Relaxed crystal structures

CrGeSbO6 (P42nm), relaxed in r2SCAN+U:
{"group": "P4_2nm", "cell": {"a": 4.536, "c": 8.993}, "sites": [["Cr", "2a", 0, 0, 0], ["Ge", "2a", 0, 0, 0.3327], ["Sb", "2a", 0, 0, 0.6668], ["O", "4c", 0.19, 0.19, 0.1725], ["O", "4c", 0.1914, 0.1914, 0.494], ["O", "4c", 0.2018, 0.2018, 0.8328]]}

CrGeSbO6 (P-421m), relaxed in r2SCAN+U:
{"group": "P-42_1m", "cell": {"a": 4.556, "c": 9.029}, "sites": [["Cr", "2c", 0, 0.5, 0.0774], ["Sb", "2c", 0, 0.5, 0.4104], ["Ge", "2c", 0, 0.5, 0.7663], ["O", "4e", 0.307, 0.807, 0.0896], ["O", "4e", 0.3109, 0.8109, 0.4138], ["O", "4e", 0.2966, 0.7966, 0.7469]]}
